Relaxed crystal structures

Ba5Hf4TaN10 (P4/n), relaxed in r2SCAN:
{"group": "P4/n", "origin": 2, "cell": {"a": 9.215, "c": 8.333}, "sites": [["Ba", "2c", 0.25, 0.25, 0.8547], ["Ba", "8g", 0.6491, 0.0522, 0.8481], ["Ta", "2c", 0.25, 0.25, 0.4185], ["Hf", "8g", 0.6503, 0.0494, 0.4168], ["N", "2c", 0.25, 0.25, 0.1953], ["N", "8g", 0.6527, 0.0476, 0.1797], ["N", "2b", 0.25, 0.75, 0.5], ["N", "8g", 0.4466, 0.1514, 0.4932]]}

La2ThTa2N6 (I4/mmm), relaxed in r2SCAN:
{"group": "I4/mmm", "cell": {"a": 4.04, "c": 20.166}, "sites": [["Th", "2a", 0, 0, 0], ["La", "4e", 0, 0, 0.1849], ["Ta", "4e", 0, 0, 0.5971], ["N", "8g", 0, 0.5, 0.0799], ["N", "4e", 0, 0, 0.6947]]}

Ba2ThTa2N6 (I4/mmm), relaxed in r2SCAN:
{"group": "I4/mmm", "cell": {"a": 4.072, "c": 21.5}, "sites": [["Th", "2a", 0, 0, 0], ["Ba", "4e", 0, 0, 0.1839], ["Ta", "4e", 0, 0, 0.5948], ["N", "8g", 0, 0.5, 0.0709], ["N", "4e", 0, 0, 0.6815]]}

Ba10Th5Ta8W2N30 (I4/m), relaxed in r2SCAN:
{"group": "I4/m", "cell": {"a": 9.082, "c": 21.436}, "sites": [["Th", "2a", 0, 0, 0], ["Th", "8h", 0.2002, 0.4002, 0], ["Ba", "4e", 0, 0, 0.1828], ["Ba", "16i", 0.1987, 0.3994, 0.1833], ["W", "4e", 0, 0, 0.5941], ["Ta", "16i", 0.1999, 0.4001, 0.5945], ["N", "4e", 0, 0, 0.6784], ["N", "16i", 0.2002, 0.4005, 0.6819], ["N", "8g", 0, 0.5, 0.0713], ["N", "16i", 0.1, 0.2009, 0.0716], ["N", "16i", 0.5977, 0.6958, 0.0725]]}

Ba2LaW2N6 (I4/mmm), relaxed in r2SCAN:
{"group": "I4/mmm", "cell": {"a": 4.025, "c": 21.448}, "sites": [["La", "2a", 0, 0, 0], ["Ba", "4e", 0, 0, 0.1806], ["W", "4e", 0, 0, 0.5959], ["N", "8g", 0, 0.5, 0.0789], ["N", "4e", 0, 0, 0.6807]]}

Sr2LaW2N6 (I4/mmm), relaxed in r2SCAN:
{"group": "I4/mmm", "cell": {"a": 3.967, "c": 20.623}, "sites": [["La", "2a", 0, 0, 0], ["Sr", "4e", 0, 0, 0.1824], ["W", "4e", 0, 0, 0.6016], ["N", "8g", 0, 0.5, 0.0828], ["N", "4e", 0, 0, 0.69]]}

Sr4LaThW4N12 (Cmmm), relaxed in r2SCAN:
{"group": "Cmmm", "cell": {"a": 5.619, "b": 20.428, "c": 5.618}, "sites": [["La", "2a", 0, 0, 0], ["Th", "2c", 0.5, 0, 0.5], ["Sr", "4i", 0, 0.1822, 0], ["Sr", "4j", 0, 0.6827, 0.5], ["W", "4i", 0, 0.5996, 0], ["W", "4j", 0, 0.0995, 0.5], ["N", "4i", 0, 0.6893, 0], ["N", "4j", 0, 0.1891, 0.5], ["N", "16r", 0.2529, 0.0806, 0.2528]]}

Sr2YW2N6 (I4/mmm), relaxed in r2SCAN:
{"group": "I4/mmm", "cell": {"a": 3.931, "c": 20.095}, "sites": [["Y", "2a", 0, 0, 0], ["Sr", "4e", 0, 0, 0.1815], ["W", "4e", 0, 0, 0.5964], ["N", "8g", 0, 0.5, 0.0767], ["N", "4e", 0, 0, 0.6876]]}

Sr2ScW2N6 (I4/mmm), relaxed in r2SCAN:
{"group": "I4/mmm", "cell": {"a": 3.891, "c": 19.766}, "sites": [["Sc", "2a", 0, 0, 0], ["Sr", "4e", 0, 0, 0.1811], ["W", "4e", 0, 0, 0.5925], ["N", "8g", 0, 0.5, 0.0721], ["N", "4e", 0, 0, 0.6857]]}

Ba4CaYW4N12 (Cmmm), relaxed in r2SCAN:
{"group": "Cmmm", "cell": {"a": 5.641, "b": 21.044, "c": 5.639}, "sites": [["Ca", "2a", 0, 0, 0], ["Y", "2c", 0.5, 0, 0.5], ["Ba", "4i", 0, 0.1787, 0], ["Ba", "4j", 0, 0.6797, 0.5], ["W", "4i", 0, 0.5923, 0], ["W", "4j", 0, 0.0922, 0.5], ["N", "4i", 0, 0.6786, 0], ["N", "4j", 0, 0.1785, 0.5], ["N", "16r", 0.2524, 0.0746, 0.2524]]}

Ba2Sr4La3W6N18 (Immm), relaxed in r2SCAN:
{"group": "Immm", "cell": {"a": 11.956, "b": 3.984, "c": 20.934}, "sites": [["La", "2a", 0, 0, 0], ["La", "4e", 0.333, 0, 0], ["Ba", "4i", 0, 0, 0.1843], ["Sr", "8m", 0.3337, 0, 0.1805], ["W", "4i", 0, 0, 0.5986], ["W", "8m", 0.3306, 0, 0.6001], ["N", "4i", 0, 0, 0.6855], ["N", "8m", 0.3244, 0, 0.6872], ["N", "4j", 0, 0.5, 0.0828], ["N", "8m", 0.3338, 0.5, 0.0804], ["N", "4j", 0.5, 0, 0.081], ["N", "8m", 0.1678, 0, 0.0816]]}

Ba2Sr4Y3W6N18 (Immm), relaxed in r2SCAN:
{"group": "Immm", "cell": {"a": 11.849, "b": 3.948, "c": 20.414}, "sites": [["Y", "2a", 0, 0, 0], ["Y", "4e", 0.333, 0, 0], ["Ba", "4i", 0, 0, 0.1834], ["Sr", "8m", 0.3337, 0, 0.1796], ["W", "4i", 0, 0, 0.5935], ["W", "8m", 0.3307, 0, 0.5948], ["N", "4i", 0, 0, 0.6831], ["N", "8m", 0.3243, 0, 0.6847], ["N", "4j", 0, 0.5, 0.0769], ["N", "8m", 0.3339, 0.5, 0.0746], ["N", "4j", 0.5, 0, 0.0752], ["N", "8m", 0.1677, 0, 0.0756]]}

Ba2Sr4Y3W6N18 (I4/mmm), relaxed in r2SCAN:
{"group": "I4/mmm", "cell": {"a": 3.951, "c": 61.167}, "sites": [["Y", "2a", 0, 0, 0], ["Y", "4e", 0, 0, 0.6638], ["Sr", "4e", 0, 0, 0.0594], ["Sr", "4e", 0, 0, 0.6044], ["Ba", "4e", 0, 0, 0.7259], ["W", "4e", 0, 0, 0.5315], ["W", "4e", 0, 0, 0.1322], ["W", "4e", 0, 0, 0.1951], ["N", "4e", 0, 0, 0.5615], ["N", "4e", 0, 0, 0.1023], ["N", "4e", 0, 0, 0.2251], ["N", "8g", 0, 0.5, 0.0252], ["N", "8g", 0, 0.5, 0.1385], ["N", "8g", 0, 0.5, 0.1888]]}

Ba2Sr4Y3W6N18 (C2/m), relaxed in r2SCAN:
{"group": "I2/m", "cell": {"a": 11.851, "b": 3.947, "c": 20.396, "beta": 89.82}, "sites": [["Y", "2a", 0, 0, 0], ["Y", "4i", 0.3337, 0, 1.0009], ["Ba", "4i", 0.3335, 0, 0.1823], ["Sr", "4i", -0.0042, 0, 0.1798], ["Sr", "4i", 0.6681, 0, 0.1814], ["W", "4i", 0.6628, 0, 0.593], ["W", "4i", 0.0036, 0, 0.595], ["W", "4i", 0.3324, 0, 0.5955], ["N", "4i", 0.6558, 0, 0.6824], ["N", "4i", 0.0088, 0, 0.685], ["N", "4i", 0.3323, 0, 0.6857], ["N", "4i", 0.1654, 0, 0.0736], ["N", "4i", 0.5005, 0, 0.0757], ["N", "4i", 0.833, 0, 0.0774], ["N", "4i", 0.4981, 0, 0.5745], ["N", "4i", 0.8333, 0, 0.577], ["N", "4i", 0.1673, 0, 0.5747]]}
